Relaxed structures: Im-3m W(110) on C2/c SrGa4O7(001)

9 cells of W(110) on 1 of SrGa4O7(001), with [1-15] along [1-10]; the film is strained by +0.4% and −2.8% in the plane and +1.1% along its normal. The learned potential PET-MAD placed the film on the substrate, for up to three pairs of terminations. DFT then relaxed up to 6 Å on each side of the interface, with the rest of the substrate held and the rest of the film rigid, and the same atoms of each slab alone.

The interface (Ga28O49Sr7W54), relaxed in r2SCAN+rVV10:
138
Lattice="8.1554 0 0 2.9508 7.6028 0 0 0 44.8" pbc="T T F"
O 0.523 1.129 6.777
O 6.069 3.232 6.997
O 4.337 5.759 7.08
O 9.598 6.883 7.359
Ga 3.28 7.075 7.526
Sr 5.221 1.294 7.608
Ga 1.445 2.208 7.755
Ga 5.489 4.641 7.86
O 9.634 3.9 8.236
Ga 8.845 5.499 8.17
O 7.049 5.666 8.517
O 2.806 1.517 8.786
O 3.468 7.36 9.495
O 4.863 4.146 9.583
O 6.196 1.445 9.869
Ga 2.104 0.477 10.153
O 9.13 5.996 10.153
Ga 7.1 0.005 10.443
Sr 2.636 3.819 10.442
Ga 7.239 5.741 10.372
Ga 5.755 3.009 10.679
O 6.227 7.035 11.06
O 7.158 4.127 11.292
O 1.694 1.714 11.474
O 4.652 2.656 12.107
O 7.431 0.219 12.301
O 3.005 4.928 12.584
Ga 0.603 1.399 12.895
Ga 7.419 4.404 13.131
Sr 3.845 0.538 13.166
O 8.235 6.038 13.166
Ga 10.054 6.207 13.201
Ga 4.214 3.872 13.437
O 8.211 2.909 13.748
O 5.795 4.682 14.031
O 1.578 0.551 14.225
O 3.522 2.94 14.853
O 10.411 6.412 15.047
O 5.044 0.582 15.33
Ga 3.836 7.222 15.641
Sr 1.255 2.953 15.912
Ga 6.152 4.886 15.877
O 7.971 5.056 15.912
Ga 8.787 6.69 15.948
Ga 4.497 2.092 16.183
O 5.045 6.165 16.494
O 5.824 3.272 16.777
O 0.447 0.835 16.971
O 3.377 1.783 17.599
O 9.107 6.949 17.793
O 1.73 4.056 18.077
Ga 7.483 0.527 18.387
Ga 6.144 3.531 18.623
O 6.96 5.165 18.658
Ga 8.779 5.335 18.694
Sr 5.521 7.268 18.658
Ga 2.939 2.999 18.93
O 6.936 2.036 19.24
O 4.52 3.809 19.524
O 3.254 7.281 19.717
O 2.28 2.061 20.342
O 9.127 5.548 20.546
O 6.7 7.271 20.907
Ga 2.546 6.358 21.131
Ga 4.884 4.007 21.316
O 6.675 4.205 21.439
Sr 8.146 2.108 21.454
Ga 7.542 5.796 21.538
Ga 3.255 1.239 21.682
O 3.767 5.27 21.938
O 4.642 2.395 22.231
O 10.293 7.544 22.503
O 2.083 0.975 23.049
O 7.883 6.017 23.374
O 8.525 3.125 23.611
Sr 4.493 6.387 23.916
Ga 9.193 7.216 23.926
Ga 4.86 2.722 24.064
Ga 1.607 2.073 24.516
O 5.871 4.194 24.525
Ga 7.773 4.482 24.59
O 5.412 1.092 24.707
O 3.189 3.252 24.666
O 10.287 6.323 25.215
W 3.113 3.189 26.69
W 5.167 1.477 26.824
W 6.046 4.056 26.803
W 9.2 4.963 26.841
W 2.051 0.695 26.922
W 8.21 2.405 26.867
W 7.046 6.606 26.931
W 10.17 7.481 26.938
W 4 5.747 27.034
W 0.543 0.295 29.125
W 3.589 1.141 29.095
W 6.635 1.98 29.101
W 1.522 2.822 29.082
W 4.577 3.63 29.097
W 7.618 4.487 29.085
W 2.514 5.324 29.121
W 5.571 6.176 29.096
W 8.604 7.039 29.095
W 2.071 0.697 31.36
W 5.114 1.542 31.359
W 8.158 2.39 31.355
W 3.05 3.23 31.363
W 6.099 4.077 31.358
W 9.141 4.92 31.356
W 4.035 5.761 31.364
W 7.083 6.612 31.357
W 10.127 7.454 31.356
W 0.545 0.274 33.616
W 3.591 1.119 33.616
W 6.637 1.963 33.616
W 1.528 2.808 33.616
W 4.575 3.653 33.616
W 7.621 4.498 33.616
W 2.512 5.342 33.616
W 5.558 6.187 33.616
W 8.604 7.032 33.616
W 2.07 0.697 35.863
W 5.116 1.542 35.863
W 8.162 2.386 35.863
W 3.053 3.231 35.863
W 6.1 4.076 35.863
W 9.146 4.921 35.863
W 4.037 5.765 35.863
W 7.083 6.61 35.863
W 10.129 7.455 35.863
W 0.548 0.274 38.036
W 3.594 1.119 38.036
W 6.64 1.963 38.036
W 1.531 2.808 38.036
W 4.577 3.653 38.036
W 7.624 4.498 38.036
W 2.515 5.342 38.036
W 5.561 6.187 38.036
W 8.607 7.032 38.036

The strained slab of Im-3m W(110) alone (W54), relaxed in r2SCAN+rVV10:
54
Lattice="8.1554 0 0 2.9508 7.6028 0 0 0 25.6" pbc="T T F"
W 2.23 0.818 7.226
W 5.276 1.663 7.226
W 8.322 2.508 7.226
W 3.213 3.353 7.226
W 6.26 4.197 7.226
W 9.306 5.042 7.226
W 4.197 5.887 7.226
W 7.243 6.732 7.226
W 10.29 7.576 7.226
W 0.707 0.396 9.409
W 3.754 1.241 9.409
W 6.8 2.086 9.409
W 1.691 2.93 9.409
W 4.737 3.775 9.409
W 7.784 4.62 9.409
W 2.675 5.465 9.409
W 5.721 6.309 9.409
W 8.767 7.154 9.409
W 2.23 0.819 11.678
W 5.276 1.664 11.678
W 8.322 2.508 11.678
W 3.213 3.353 11.678
W 6.26 4.198 11.678
W 9.306 5.043 11.678
W 4.197 5.887 11.678
W 7.243 6.732 11.678
W 10.289 7.577 11.678
W 0.705 0.396 13.931
W 3.752 1.241 13.931
W 6.798 2.086 13.931
W 1.689 2.931 13.931
W 4.735 3.775 13.931
W 7.782 4.62 13.931
W 2.673 5.465 13.931
W 5.719 6.31 13.931
W 8.765 7.155 13.931
W 2.231 0.819 16.178
W 5.277 1.664 16.178
W 8.323 2.509 16.178
W 3.214 3.354 16.178
W 6.26 4.198 16.178
W 9.307 5.043 16.178
W 4.198 5.888 16.178
W 7.244 6.733 16.178
W 10.29 7.577 16.178
W 0.708 0.396 18.352
W 3.755 1.241 18.352
W 6.801 2.086 18.352
W 1.692 2.931 18.352
W 4.738 3.775 18.352
W 7.785 4.62 18.352
W 2.676 5.465 18.352
W 5.722 6.31 18.352
W 8.768 7.154 18.352
